Relaxed structures: Fm-3m Al(100) on I-42m NiSi3P4(100)

13 cells of Al(100) on 2 of NiSi3P4(100), with [05-1] along [010]; the film is strained by +1.9% and +1.7% in the plane and −1.8% along its normal. The learned potential PET-MAD placed the film on the substrate, for up to three pairs of terminations. DFT then relaxed up to 6 Å on each side of the interface, with the rest of the substrate held and the rest of the film rigid, and the same atoms of each slab alone.

The interface (Al78Ni18P72Si54), relaxed in r2SCAN+rVV10:
222
Lattice="10.3096 0 0 0 10.3379 0 0 0 48" pbc="T T F"
P 4.309 2.112 6.935
P 9.464 2.112 6.935
P 0.665 3.817 6.913
P 5.82 3.817 6.913
Si 2.992 7.216 7.866
Si 8.147 7.216 7.866
Si 2.526 2.878 8.091
Si 7.68 2.878 8.091
Si 4.815 5.405 8.29
Si 9.97 5.405 8.29
Ni 4.633 0.559 8.428
Ni 9.788 0.559 8.428
P 1.307 1.265 9.229
P 6.462 1.265 9.229
P 3.951 8.951 9.205
P 9.106 8.951 9.205
P 1.39 6.361 9.416
P 6.545 6.361 9.416
P 3.64 4.067 9.691
P 8.795 4.067 9.691
Si 2.655 10.29 10.523
Si 7.809 10.29 10.523
Si 5.049 2.52 10.566
Si 10.204 2.52 10.566
Si 0.144 7.797 10.62
Si 5.299 7.797 10.62
Ni 2.431 5.259 10.981
Ni 7.586 5.259 10.981
P 1.215 3.823 11.939
P 6.37 3.823 11.939
P 3.898 6.489 11.918
P 9.053 6.489 11.918
P 3.894 1.187 11.971
P 9.049 1.187 11.971
P 1.304 9.158 11.983
P 6.459 9.158 11.983
Ni 0 0 13.229
Ni 5.155 0 13.229
Si 2.577 2.584 13.229
Si 7.732 2.584 13.229
Si 0 5.169 13.229
Si 5.155 5.169 13.229
Si 2.577 7.753 13.229
Si 7.732 7.753 13.229
P 1.245 1.228 14.475
P 6.4 1.228 14.475
P 3.91 9.11 14.475
P 9.064 9.11 14.475
P 3.823 3.942 14.562
P 8.977 3.942 14.562
P 1.332 6.396 14.562
P 6.487 6.396 14.562
Si 2.577 0 15.807
Si 7.732 0 15.807
Si 0 2.584 15.807
Si 5.155 2.584 15.807
Ni 2.577 5.169 15.807
Ni 7.732 5.169 15.807
Si 0 7.753 15.807
Si 5.155 7.753 15.807
P 3.91 1.228 17.139
P 9.064 1.228 17.139
P 1.332 3.942 17.052
P 6.487 3.942 17.052
P 3.823 6.396 17.052
P 8.977 6.396 17.052
P 1.245 9.11 17.139
P 6.4 9.11 17.139
Ni 0 0 18.384
Ni 5.155 0 18.384
Si 2.577 2.584 18.384
Si 7.732 2.584 18.384
Si 0 5.169 18.384
Si 5.155 5.169 18.384
Si 2.577 7.753 18.384
Si 7.732 7.753 18.384
P 1.245 1.228 19.63
P 6.4 1.228 19.63
P 3.91 9.11 19.63
P 9.064 9.11 19.63
P 3.823 3.942 19.716
P 8.977 3.942 19.716
P 1.332 6.396 19.716
P 6.487 6.396 19.716
Si 2.577 0 20.962
Si 7.732 0 20.962
Si 0 2.584 20.962
Si 5.155 2.584 20.962
Ni 2.577 5.169 20.962
Ni 7.732 5.169 20.962
Si 0 7.753 20.962
Si 5.155 7.753 20.962
P 1.332 3.942 22.207
P 6.487 3.942 22.207
P 3.823 6.396 22.207
P 8.977 6.396 22.207
P 3.91 1.228 22.294
P 9.064 1.228 22.294
P 1.245 9.11 22.294
P 6.4 9.11 22.294
Ni 0 0 23.539
Ni 5.155 0 23.539
Si 2.577 2.584 23.539
Si 7.732 2.584 23.539
Si 0 5.169 23.539
Si 5.155 5.169 23.539
Si 2.577 7.753 23.539
Si 7.732 7.753 23.539
P 1.254 1.219 24.769
P 6.42 1.203 24.762
P 3.942 9.074 24.802
P 9.079 9.091 24.808
P 3.771 3.965 24.885
P 8.943 3.961 24.877
P 1.375 6.385 24.87
P 6.5 6.412 24.874
Si 5.114 2.551 26.027
Si 10.275 2.574 26.068
Ni 7.767 5.239 26.14
Si 0.082 7.732 26.132
Si 2.538 10.268 26.092
Si 7.698 10.294 26.142
Ni 2.617 5.234 26.197
Si 5.209 7.726 26.201
P 6.345 4.001 27.201
P 1.218 3.997 27.295
P 3.929 1.126 27.376
P 9.074 1.178 27.434
P 9.015 6.51 27.407
P 3.849 6.492 27.515
P 1.332 9.019 27.522
P 6.476 9.05 27.602
Si 2.4 2.445 28.389
Si 7.512 2.516 28.373
Ni 10.072 10.02 28.739
Si 5.202 5.179 28.84
Si 10.251 5.203 28.81
Si 8.481 8.342 28.763
Si 3.258 8.33 28.897
Ni 4.882 10.016 28.899
P 1.349 0.94 29.644
P 3.69 3.716 29.647
P 8.491 4.055 29.627
P 6.247 1.238 29.682
Al 3.353 0.183 30.858
Al 6.692 5.066 31.035
Al 5.723 9.047 31.018
Al 8.101 7.452 31.138
Al 1.932 8.128 31.118
Al 9.844 9.737 31.106
Al 0.324 5.901 31.245
Al 4.321 6.654 31.243
Al 5.1 2.63 31.253
Al 7.62 1 31.51
Al 2.612 4.378 31.56
Al 1.118 2.008 31.655
Al 9.113 3.341 31.698
Al 6.237 7.03 33.141
Al 10.194 7.864 33.117
Al 3.88 8.674 33.096
Al 5.484 0.616 33.171
Al 3.201 2.245 33.219
Al 7.011 3.072 33.244
Al 4.714 4.684 33.182
Al 8.62 5.483 33.183
Al 2.297 6.372 33.236
Al 7.823 9.319 33.159
Al 1.517 10.168 33.158
Al 9.496 1.32 33.361
Al 0.72 3.99 33.383
Al 3.503 0.266 35.136
Al 6.658 5.073 35.143
Al 5.87 9.008 35.144
Al 7.438 1.048 35.17
Al 1.162 1.866 35.168
Al 5.088 2.655 35.188
Al 9.013 3.445 35.166
Al 2.74 4.272 35.177
Al 0.294 5.906 35.189
Al 4.281 6.676 35.152
Al 8.235 7.433 35.157
Al 1.918 8.256 35.154
Al 9.861 9.769 35.188
Al 5.478 0.68 37.112
Al 9.443 1.475 37.112
Al 3.099 2.27 37.112
Al 7.064 3.065 37.112
Al 0.72 3.861 37.112
Al 4.685 4.656 37.112
Al 8.65 5.451 37.112
Al 2.306 6.246 37.112
Al 6.271 7.041 37.112
Al 10.236 7.837 37.112
Al 3.892 8.632 37.112
Al 7.857 9.427 37.112
Al 1.513 10.222 37.112
Al 3.497 0.282 39.096
Al 7.462 1.078 39.096
Al 1.118 1.873 39.096
Al 5.083 2.668 39.096
Al 9.049 3.463 39.096
Al 2.704 4.258 39.096
Al 6.669 5.054 39.096
Al 0.325 5.849 39.096
Al 4.29 6.644 39.096
Al 8.255 7.439 39.096
Al 1.911 8.235 39.096
Al 5.876 9.03 39.096
Al 9.842 9.825 39.096
Al 5.48 0.678 41.098
Al 9.446 1.474 41.098
Al 3.101 2.269 41.098
Al 7.066 3.064 41.098
Al 0.722 3.859 41.098
Al 4.687 4.655 41.098
Al 8.652 5.45 41.098
Al 2.308 6.245 41.098
Al 6.273 7.04 41.098
Al 10.239 7.835 41.098
Al 3.894 8.631 41.098
Al 7.86 9.426 41.098
Al 1.515 10.221 41.098

The strained slab of Fm-3m Al(100) alone (Al78), relaxed in r2SCAN+rVV10:
78
Lattice="10.3096 0 0 0 10.3379 0 0 0 23.04" pbc="T T F"
Al 3.492 0.289 6.592
Al 7.457 1.084 6.592
Al 1.112 1.879 6.592
Al 5.078 2.674 6.592
Al 9.043 3.469 6.592
Al 2.699 4.264 6.592
Al 6.664 5.06 6.592
Al 0.319 5.855 6.592
Al 4.285 6.65 6.592
Al 8.25 7.446 6.592
Al 1.905 8.241 6.592
Al 5.871 9.036 6.592
Al 9.836 9.831 6.592
Al 5.474 0.686 8.579
Al 9.439 1.481 8.579
Al 3.095 2.276 8.579
Al 7.06 3.072 8.579
Al 0.716 3.867 8.579
Al 4.681 4.662 8.579
Al 8.646 5.457 8.579
Al 2.302 6.253 8.579
Al 6.267 7.048 8.579
Al 10.232 7.843 8.579
Al 3.888 8.638 8.579
Al 7.853 9.433 8.579
Al 1.509 10.229 8.579
Al 3.491 0.288 10.556
Al 7.456 1.084 10.556
Al 1.112 1.879 10.556
Al 5.077 2.674 10.556
Al 9.042 3.469 10.556
Al 2.698 4.264 10.556
Al 6.663 5.06 10.556
Al 0.319 5.855 10.556
Al 4.284 6.65 10.556
Al 8.249 7.445 10.556
Al 1.905 8.241 10.556
Al 5.87 9.036 10.556
Al 9.835 9.831 10.556
Al 5.472 0.686 12.514
Al 9.438 1.481 12.514
Al 3.093 2.276 12.514
Al 7.058 3.072 12.514
Al 0.714 3.867 12.514
Al 4.679 4.662 12.514
Al 8.645 5.457 12.514
Al 2.3 6.253 12.514
Al 6.265 7.048 12.514
Al 10.231 7.843 12.514
Al 3.886 8.638 12.514
Al 7.852 9.433 12.514
Al 1.507 10.229 12.514
Al 3.492 0.289 14.498
Al 7.457 1.084 14.498
Al 1.112 1.879 14.498
Al 5.078 2.674 14.498
Al 9.043 3.47 14.498
Al 2.699 4.265 14.498
Al 6.664 5.06 14.498
Al 0.319 5.855 14.498
Al 4.285 6.651 14.498
Al 8.25 7.446 14.498
Al 1.905 8.241 14.498
Al 5.871 9.036 14.498
Al 9.836 9.832 14.498
Al 5.475 0.685 16.5
Al 9.44 1.48 16.5
Al 3.096 2.275 16.5
Al 7.061 3.071 16.5
Al 0.716 3.866 16.5
Al 4.682 4.661 16.5
Al 8.647 5.456 16.5
Al 2.303 6.252 16.5
Al 6.268 7.047 16.5
Al 10.233 7.842 16.5
Al 3.889 8.637 16.5
Al 7.854 9.432 16.5
Al 1.509 10.228 16.5

The interface (Al78Ni18P72Si54), relaxed in r2SCAN+rVV10:
222
Lattice="10.3096 0 0 0 10.3379 0 0 0 48" pbc="T T F"
P 1.704 4.576 6.844
P 6.859 4.576 6.844
P 3.296 6.228 6.908
P 8.451 6.228 6.908
Si 2.792 2.784 7.9
Si 7.947 2.784 7.9
Si 5.099 5.339 8.176
Si 10.254 5.339 8.176
Si 2.261 7.88 8.246
Si 7.415 7.88 8.246
Ni 0.871 9.695 8.576
Ni 6.026 9.695 8.576
P 1.3 1.422 9.135
P 6.455 1.422 9.135
P 4.037 9.041 9.235
P 9.192 9.041 9.235
P 3.863 3.975 9.509
P 9.018 3.975 9.509
P 1.308 6.384 9.657
P 6.463 6.384 9.657
Si 2.551 10.32 10.422
Si 7.705 10.32 10.422
Si 5.148 2.533 10.633
Si 10.303 2.533 10.633
Si 0.029 7.822 10.743
Si 5.184 7.822 10.743
Ni 2.603 5.135 10.823
Ni 7.757 5.135 10.823
P 3.869 1.187 11.949
P 9.023 1.187 11.949
P 1.305 3.881 11.933
P 6.46 3.881 11.933
P 3.838 6.439 11.953
P 8.993 6.439 11.953
P 1.314 9.171 12.001
P 6.469 9.171 12.001
Ni 0 0 13.241
Ni 5.155 0 13.241
Si 2.577 2.584 13.241
Si 7.732 2.584 13.241
Si 0 5.169 13.241
Si 5.155 5.169 13.241
Si 2.577 7.753 13.241
Si 7.732 7.753 13.241
P 1.245 1.228 14.486
P 6.4 1.228 14.486
P 3.91 9.11 14.486
P 9.064 9.11 14.486
P 3.823 3.942 14.573
P 8.977 3.942 14.573
P 1.332 6.396 14.573
P 6.487 6.396 14.573
Si 2.577 0 15.818
Si 7.732 0 15.818
Si 0 2.584 15.818
Si 5.155 2.584 15.818
Ni 2.577 5.169 15.818
Ni 7.732 5.169 15.818
Si 0 7.753 15.818
Si 5.155 7.753 15.818
P 1.332 3.942 17.063
P 6.487 3.942 17.063
P 3.823 6.396 17.063
P 8.977 6.396 17.063
P 3.91 1.228 17.15
P 9.064 1.228 17.15
P 1.245 9.11 17.15
P 6.4 9.11 17.15
Ni 0 0 18.396
Ni 5.155 0 18.396
Si 2.577 2.584 18.396
Si 7.732 2.584 18.396
Si 0 5.169 18.396
Si 5.155 5.169 18.396
Si 2.577 7.753 18.396
Si 7.732 7.753 18.396
P 1.245 1.228 19.641
P 6.4 1.228 19.641
P 3.91 9.11 19.641
P 9.064 9.11 19.641
P 3.823 3.942 19.728
P 8.977 3.942 19.728
P 1.332 6.396 19.728
P 6.487 6.396 19.728
Si 2.577 0 20.973
Si 7.732 0 20.973
Si 0 2.584 20.973
Si 5.155 2.584 20.973
Ni 2.577 5.169 20.973
Ni 7.732 5.169 20.973
Si 0 7.753 20.973
Si 5.155 7.753 20.973
P 1.332 3.942 22.218
P 6.487 3.942 22.218
P 3.823 6.396 22.218
P 8.977 6.396 22.218
P 3.91 1.228 22.305
P 9.064 1.228 22.305
P 1.245 9.11 22.305
P 6.4 9.11 22.305
Ni 0 0 23.55
Ni 5.155 0 23.55
Si 2.577 2.584 23.55
Si 7.732 2.584 23.55
Si 0 5.169 23.55
Si 5.155 5.169 23.55
Si 2.577 7.753 23.55
Si 7.732 7.753 23.55
P 1.301 1.17 24.829
P 6.398 1.23 24.816
P 3.88 9.15 24.8
P 9.067 9.113 24.786
P 3.803 3.924 24.878
P 8.984 3.917 24.852
P 1.355 6.405 24.893
P 6.444 6.456 24.877
Ni 7.701 5.163 26.017
Si 7.764 0.004 26.136
Si 0.001 2.536 26.074
Ni 2.573 5.147 26.13
Si 0.053 7.802 26.122
Si 5.14 7.86 26.135
Si 5.07 2.548 26.155
Si 2.648 10.329 26.283
P 6.483 3.899 27.239
P 8.959 6.427 27.189
P 1.35 3.802 27.316
P 3.832 6.439 27.293
P 9.082 1.23 27.495
P 6.441 9.189 27.542
P 1.231 9.135 27.626
P 3.97 1.218 27.71
Si 10.087 4.948 28.421
Si 5.322 5.319 28.523
Si 7.303 2.242 28.602
Si 8.019 7.911 28.628
Si 1.916 2.007 28.715
Si 2.585 7.637 28.802
Ni 0.283 0.411 28.905
Ni 5.791 0.45 29.015
P 1.077 6.174 29.728
P 8.719 3.711 29.757
P 6.65 6.615 29.834
P 4.05 4.316 30.003
Al 8.906 9.56 30.327
Al 10.199 2.111 30.685
Al 6.009 8.737 30.813
Al 4.315 0.402 30.917
Al 2.791 2.429 31.004
Al 7.007 1.09 31.139
Al 1.142 10.165 31.087
Al 3.053 8.367 31.155
Al 7.917 5.278 31.411
Al 10.185 7.295 31.404
Al 1.621 4.695 31.491
Al 5.627 3.527 31.566
Al 4.128 5.995 31.658
Al 9.203 0.808 33.007
Al 2.873 0.062 33.231
Al 1.17 2.415 33.163
Al 7.73 3.174 33.211
Al 6.877 9.57 33.218
Al 5.197 1.538 33.272
Al 9.967 4.859 33.258
Al 2.023 6.554 33.308
Al 8.323 7.19 33.32
Al 4.621 8.051 33.306
Al 3.613 3.94 33.387
Al 6.063 5.597 33.395
Al 0.514 8.897 33.363
Al 0.878 0.491 35.239
Al 7.254 1.233 35.18
Al 3.28 2.017 35.242
Al 9.62 2.815 35.223
Al 5.676 3.61 35.235
Al 1.665 4.427 35.226
Al 4.049 6.017 35.242
Al 2.498 8.433 35.23
Al 8.819 9.223 35.189
Al 8.046 5.187 35.277
Al 0.067 6.798 35.253
Al 6.449 7.615 35.305
Al 4.891 9.987 35.262
Al 2.877 0.047 37.181
Al 9.222 0.842 37.181
Al 5.256 1.637 37.181
Al 1.291 2.432 37.181
Al 7.635 3.228 37.181
Al 3.67 4.023 37.181
Al 10.015 4.818 37.181
Al 6.049 5.613 37.181
Al 2.084 6.409 37.181
Al 8.428 7.204 37.181
Al 4.463 7.999 37.181
Al 0.498 8.794 37.181
Al 6.842 9.589 37.181
Al 0.896 0.444 39.165
Al 7.241 1.239 39.165
Al 3.276 2.034 39.165
Al 9.62 2.83 39.165
Al 5.655 3.625 39.165
Al 1.689 4.42 39.165
Al 8.034 5.215 39.165
Al 4.069 6.011 39.165
Al 0.103 6.806 39.165
Al 6.448 7.601 39.165
Al 2.482 8.396 39.165
Al 8.827 9.191 39.165
Al 4.862 9.987 39.165
Al 2.88 0.048 41.167
Al 9.224 0.843 41.167
Al 5.259 1.638 41.167
Al 1.293 2.433 41.167
Al 7.638 3.229 41.167
Al 3.672 4.024 41.167
Al 10.017 4.819 41.167
Al 6.052 5.614 41.167
Al 2.086 6.41 41.167
Al 8.431 7.205 41.167
Al 4.466 8 41.167
Al 0.5 8.795 41.167
Al 6.845 9.591 41.167
